Relaxed surfaces of AlSi7C8 (F-43m)

Miller indices refer to the conventional cell with roughly a = 8.8 Å. A slab's termination, or an adsorbate's site, needn't be the most stable one. Unless it was free, the lattice is the bulk crystal's, which may come from another functional.

A (111) slab (3 Al, 24 C and 21 Si atoms), relaxed in r2SCAN with the first 16 atoms held:
48
Lattice="6.2041 0 0 -3.1021 5.3729 0 0 0 27.217" pbc="T T F"
C 3.102 0.001 12.026
C 1.552 2.686 12.026
C 4.652 2.686 12.026
C 0 0 12.093
Si 0 1.783 12.664
Si 3.102 1.791 12.659
Si -1.558 4.482 12.664
Si 1.558 4.482 12.664
C 0 1.727 14.536
C -1.606 4.509 14.536
C 1.606 4.509 14.536
C 3.102 1.791 14.557
Si 1.544 0.891 15.186
Si 4.66 0.891 15.186
Al 0 3.582 15.191
Si 3.102 3.59 15.186
C 0 1.789 7.167
C -1.553 4.478 7.167
C 1.553 4.478 7.167
C 3.102 1.791 7.291
Si 0 3.582 7.503
Si 1.521 0.878 7.587
Si 4.683 0.878 7.587
Si 3.102 3.616 7.587
C 1.61 0.93 9.513
C 4.594 0.93 9.513
C 3.102 3.514 9.513
C 0 3.582 9.532
Al 0 0 10.115
Si 3.102 0.016 10.116
Si 1.565 2.679 10.116
Si 4.639 2.679 10.116
C 1.557 0.899 17.138
C 4.648 0.899 17.138
C 3.102 3.576 17.138
C 0 3.582 17.225
Si 0 0 17.697
Si -1.535 2.696 17.72
Si 1.535 2.696 17.72
Si 0 5.355 17.72
C 0 0 19.68
C -1.505 2.713 19.707
C 1.505 2.713 19.707
C 0 5.32 19.707
Si 0 1.792 20.137
Al 3.102 1.791 20.11
Si -1.55 4.477 20.137
Si 1.55 4.477 20.137

A (110) slab (4 Al, 32 C and 28 Si atoms), relaxed in r2SCAN:
64
Lattice="6.2041 0 0 0 8.774 0 0 0 26.3267" pbc="T T F"
C 3.102 3.292 6.946
C 0 3.23 7.029
Si 1.573 2.44 7.194
Si 4.631 2.44 7.194
C 1.601 1.01 8.342
C 4.603 1.01 8.342
Si 0 4.461 8.42
Si 3.102 4.471 8.392
Al 0 0.026 8.646
C 1.549 5.402 8.654
C 4.655 5.402 8.654
Si 3.102 0.127 8.75
C 3.102 3.222 9.96
C 0 3.268 10.048
Si 1.56 2.216 10.083
Si 4.644 2.216 10.083
Si 1.526 6.542 10.094
Si 4.678 6.542 10.094
C 0 7.612 10.104
C 3.102 7.648 10.066
C 1.55 1.075 11.596
C 4.654 1.075 11.596
Si 0 4.401 11.619
Al 3.102 4.365 11.598
C 1.508 5.488 11.633
C 4.696 5.488 11.633
Si 0 8.727 11.628
Si 3.102 8.765 11.646
Si 1.534 6.568 13.147
Si 4.67 6.568 13.147
C 0 7.624 13.122
Si 1.568 2.181 13.18
Si 4.636 2.181 13.18
C 3.102 3.237 13.205
C 0 3.268 13.162
C 3.102 7.655 13.165
Si 3.102 0.014 14.707
C 1.594 1.101 14.694
C 4.61 1.101 14.694
Si 3.102 4.34 14.698
Si 0 4.378 14.681
C 1.552 5.462 14.731
C 4.652 5.462 14.731
Al 0 8.752 14.729
Si 1.576 2.155 16.233
Si 4.628 2.155 16.233
C 3.102 3.225 16.222
Si 1.542 6.603 16.244
Si 4.662 6.603 16.244
C 0 3.261 16.261
C 3.102 7.655 16.279
C 0 7.609 16.367
Si 0 4.514 17.576
C 1.553 1.015 17.673
C 4.651 1.015 17.673
Al 3.102 4.413 17.681
Si 0 0.084 17.935
Si 3.102 0.074 17.907
C 1.501 5.397 17.985
C 4.703 5.397 17.985
Si 1.529 6.827 19.133
Si 4.675 6.827 19.133
C 3.102 7.617 19.298
C 0 7.679 19.381

A (331) slab (6 Al, 48 C and 42 Si atoms), relaxed in r2SCAN with the first 32 atoms held:
96
Lattice="6.2041 0 0 3.1021 13.5216 0 0 0 25.2538" pbc="T T F"
C 6.204 4.271 10.995
C 4.598 11.069 10.986
C 7.811 11.069 10.986
C 3.102 4.245 11.058
Si 3.102 9.973 11.244
Al 6.204 9.963 11.246
Si 1.558 3.204 11.253
Si 4.646 3.204 11.253
C 3.102 0 12
C 4.654 6.76 12.001
C 7.754 6.76 12.001
C 3.102 13.471 11.956
Si 4.646 12.453 12.246
Si 7.762 12.453 12.246
Si 3.102 5.684 12.255
Si 6.204 5.693 12.253
C 1.606 2.529 12.999
C 4.598 2.529 12.999
C 3.102 9.252 13.008
C 6.204 9.226 13.071
Si 3.102 1.433 13.257
Al 6.204 1.423 13.259
Si 4.66 8.186 13.266
Si 7.748 8.186 13.266
C 3.102 4.931 13.969
C 6.204 4.982 14.013
C 4.652 11.742 14.014
C 7.756 11.742 14.014
Si 1.558 3.913 14.259
Si 4.646 3.913 14.259
Si 3.102 10.675 14.266
Si 6.204 10.665 14.268
C 1.62 1.005 6.972
C 4.584 1.005 6.972
C 3.102 7.79 7.048
C 6.204 7.815 6.991
Al 6.204 0.106 7.211
Si 4.663 7.04 7.443
Si 7.745 7.04 7.443
Si 3.102 0.237 7.471
Si 1.518 2.432 8.126
Si 4.686 2.432 8.126
C 6.204 3.449 8.137
Si 3.102 9.295 8.114
Si 6.204 9.29 8.131
C 4.651 10.255 8.158
C 7.757 10.255 8.158
C 3.102 3.317 8.253
C 1.489 6.035 8.942
C 4.715 6.035 8.942
C 3.102 12.775 8.976
C 6.204 12.76 9.004
Al 3.102 4.995 9.21
Si 6.204 4.96 9.206
Si 4.632 11.729 9.253
Si 7.777 11.729 9.253
C 6.204 8.487 9.944
C 1.553 1.757 10.02
C 4.651 1.757 10.02
C 3.102 8.528 10.01
Si 6.204 0.675 10.232
Si 4.67 7.477 10.213
Si 7.738 7.477 10.213
Si 3.102 0.711 10.26
C 3.102 0.711 15.059
C 6.204 0.689 15.14
Si 6.204 6.48 15.143
C 4.691 7.515 15.054
C 7.717 7.515 15.054
Al 3.102 6.42 15.191
Si 4.64 13.189 15.23
Si 7.768 13.189 15.23
C 1.552 3.186 16.047
C 4.653 3.186 16.047
C 6.204 9.932 16.029
C 3.102 9.968 16.068
Si 3.102 2.134 16.327
Si 6.204 2.132 16.339
Si 4.682 8.912 16.3
Si 7.727 8.912 16.3
Si 1.555 4.654 17.105
Si 4.649 4.654 17.105
Si 3.102 11.5 17.052
Al 6.204 11.428 17.171
C 4.602 12.452 17.226
C 7.806 12.452 17.226
C 6.204 5.58 17.267
C 3.102 5.519 17.433
Si 1.527 0.584 18.033
Si 4.678 0.584 18.033
C 3.102 1.406 18.03
Si 3.102 7.261 18.03
Si 6.204 7.269 18.015
C 4.653 8.117 17.999
C 7.756 8.117 17.999
C 6.204 1.494 18.095

A (100) slab (6 Al, 48 C and 42 Si atoms), relaxed in r2SCAN with the first 32 atoms held:
96
Lattice="8.774 0 0 0 8.774 0 0 0 25.9948" pbc="T T F"
C 5.483 1.096 11.347
C 7.678 3.291 11.347
C 1.096 5.483 11.347
C 3.291 7.678 11.347
C 1.136 1.136 11.387
C 3.251 3.251 11.387
C 5.523 5.523 11.387
C 7.638 7.638 11.387
Si 2.193 0.01 12.444
Si 0.01 2.193 12.444
Si 4.377 2.193 12.444
Si 2.193 4.377 12.444
Si 6.58 4.397 12.444
Si 4.397 6.58 12.444
Si 8.764 6.58 12.444
Si 6.58 8.764 12.444
C 3.251 1.136 13.502
C 7.678 1.096 13.542
C 1.136 3.251 13.502
C 5.483 3.291 13.542
C 3.291 5.483 13.542
C 7.638 5.523 13.502
C 5.523 7.638 13.502
C 1.096 7.678 13.542
Si 0 0 14.638
Al 4.387 0 14.638
Si 2.193 2.193 14.628
Si 6.58 2.193 14.648
Al 0 4.387 14.638
Si 4.387 4.387 14.638
Si 2.193 6.58 14.648
Si 6.58 6.58 14.628
C 6.101 1.713 7.091
C 7.061 2.674 7.091
C 1.713 6.1 7.091
C 2.674 7.061 7.091
C 1.714 1.714 7.179
C 2.673 2.673 7.179
C 6.101 6.101 7.179
C 7.06 7.06 7.179
Si 6.579 0.016 7.996
Si 4.401 2.192 7.996
Si 8.759 2.196 7.996
Si 2.192 4.403 7.996
Si 6.582 4.372 7.996
Si 0.015 6.579 7.996
Si 4.372 6.583 7.996
Si 2.195 8.759 7.996
C 3.366 1.021 9.137
C 7.707 1.067 9.087
C 5.454 3.32 9.087
C 1.021 3.367 9.137
C 7.753 5.408 9.137
C 3.32 5.455 9.087
C 1.067 7.707 9.087
C 5.408 7.754 9.137
Si 6.581 2.194 10.208
Si 2.194 6.581 10.208
Al 0 0 10.301
Si 4.387 0 10.3
Si 2.193 2.193 10.26
Si 0 4.387 10.3
Al 4.386 4.387 10.301
Si 6.58 6.581 10.26
C 1.092 1.094 15.749
C 5.478 5.48 15.744
C 5.552 1.118 15.8
C 7.633 3.25 15.789
C 3.282 3.309 15.766
C 1.121 5.551 15.815
C 3.254 7.631 15.794
C 7.695 7.67 15.776
Si 2.231 0.02 16.783
Si 4.411 2.179 16.79
Si 8.74 2.18 16.785
Si 6.526 4.331 16.778
Si 2.163 4.44 16.831
Si 4.386 6.578 16.791
Si 6.615 8.769 16.848
Si 0.02 6.596 16.879
C 3.304 1.121 17.882
C 1.099 3.314 17.943
C 5.471 3.257 17.91
C 5.524 7.65 17.949
C 7.688 1.081 17.978
C 3.263 5.502 17.984
C 7.641 5.49 17.978
C 1.113 7.69 18.02
Si 8.375 3.991 18.736
Si 2.603 6.995 18.737
Si 6.652 2.273 18.917
Si 6.17 6.188 18.938
Al 0.474 0.484 18.974
Si 4.317 8.717 18.956
Si 2.283 2.257 19.079
Al 4.197 4.168 19.054

A (100) slab (9 Al, 72 C and 63 Si atoms), relaxed in r2SCAN with the first 60 atoms held:
144
Lattice="8.774 0 0 4.387 13.161 0 0 0 27.1207" pbc="T T F"
C 5.483 1.096 11.347
C 7.678 3.291 11.347
C 9.87 5.483 11.347
C 3.291 7.678 11.347
C 5.483 9.87 11.347
C 7.678 12.065 11.347
C 1.136 1.136 11.387
C 3.251 3.251 11.387
C 5.523 5.523 11.387
C 7.638 7.638 11.387
C 9.91 9.91 11.387
C 12.025 12.025 11.387
Si 2.193 0.01 12.444
Si 4.377 2.193 12.444
Si 8.784 2.193 12.444
Si 2.193 4.377 12.444
Si 6.58 4.397 12.444
Si 4.397 6.58 12.444
Si 8.764 6.58 12.444
Si 6.58 8.764 12.444
Si 10.967 8.784 12.444
Si 4.377 10.967 12.444
Si 8.784 10.967 12.444
Si 10.967 13.151 12.444
C 3.251 1.136 13.502
C 7.678 1.096 13.542
C 1.136 3.251 13.502
C 5.483 3.291 13.542
C 3.291 5.483 13.542
C 7.638 5.523 13.502
C 5.523 7.638 13.502
C 9.87 7.678 13.542
C 7.678 9.87 13.542
C 12.025 9.91 13.502
C 9.91 12.025 13.502
C 5.483 12.065 13.542
Si 0 0 14.638
Al 4.387 0 14.638
Si 2.193 2.193 14.628
Si 6.58 2.193 14.648
Si 4.387 4.387 14.638
Al 8.774 4.387 14.638
Si 2.193 6.58 14.648
Si 6.58 6.58 14.628
Al 4.387 8.774 14.638
Si 8.774 8.774 14.638
Si 6.58 10.967 14.648
Si 10.967 10.967 14.628
C 1.096 1.096 15.734
C 3.291 3.291 15.734
C 5.483 5.483 15.734
C 7.678 7.678 15.734
C 9.87 9.87 15.734
C 12.065 12.065 15.734
C 5.523 1.136 15.774
C 7.638 3.251 15.774
C 9.91 5.523 15.774
C 3.251 7.638 15.774
C 5.523 9.91 15.774
C 7.638 12.025 15.774
C 6.185 1.607 7.173
C 7.18 2.554 7.171
C 3.877 3.93 7.249
C 4.904 4.853 7.218
Si 4.545 2.288 8.049
Si 8.912 10.877 8.026
Si 8.798 2.013 8.122
Si 6.521 4.172 8.056
Si 2.178 4.512 8.057
Si 8.763 6.558 8.072
Si 6.717 0.024 8.167
Si 1.919 0.297 8.157
Si 4.461 6.336 8.239
Si 6.987 8.373 8.243
Si 4.024 11.385 8.295
Si 10.558 9.164 8.382
C 3.327 1.146 9.048
C 1.101 3.297 9.05
C 7.589 9.909 8.987
C 5.562 12.013 9.017
C 7.636 5.408 9.084
C 5.489 7.625 9.083
C 9.918 7.638 9.08
C 3.3 9.899 9.142
C 9.871 12.111 9.145
C 3.137 5.61 9.182
C 7.707 1.091 9.282
C 5.54 3.223 9.279
Si 4.378 0.028 10.243
Si 8.766 4.366 10.24
Si 4.395 8.77 10.249
Si 6.577 10.955 10.211
Si 2.207 2.222 10.287
Si 6.604 2.168 10.318
Al 4.386 4.375 10.323
Si 6.607 6.501 10.324
Si 10.93 6.632 10.306
Al 8.745 8.794 10.297
Si 10.92 11.034 10.358
Al 4.413 13.15 10.367
Si 8.778 2.187 16.75
Si 8.753 10.957 16.749
Si 6.604 0.03 16.761
Si 4.439 2.197 16.831
Si 2.172 4.403 16.759
Si 6.545 4.352 16.841
Si 4.363 6.568 16.763
Si 6.599 8.8 16.75
Si 8.797 6.586 16.873
Si 10.967 8.765 16.864
Si 4.424 10.962 16.87
Si 6.591 13.117 16.858
C 7.755 1.128 17.815
C 3.243 5.419 17.83
C 5.452 7.7 17.756
C 7.707 9.849 17.776
C 9.876 12.082 17.753
C 9.855 3.286 17.904
C 3.299 1.068 18.018
C 5.509 3.246 18.025
C 7.62 5.533 18.067
C 9.898 7.657 18.081
C 12.038 9.907 18.131
C 5.57 11.993 18.09
Si 6.739 2.181 18.927
Si 2.49 2.519 18.891
Si 8.46 4.06 18.889
Si 2.386 6.606 18.879
Si 6.387 6.706 19.025
Si 4.462 8.7 19.006
Si 6.737 10.83 18.986
Si 10.821 11.131 19.046
Si 8.902 13.111 18.973
Al 13.047 13.083 19.002
Al 4.288 4.347 19.112
Al 8.709 8.838 19.127
C 6.112 0.591 19.882
C 3.85 7.102 19.912
C 6.055 9.279 19.943
C 8.277 11.529 19.929
C 4.794 6.118 19.951
C 6.951 8.305 20.014
C 9.229 10.61 20.022
C 11.391 12.739 19.999
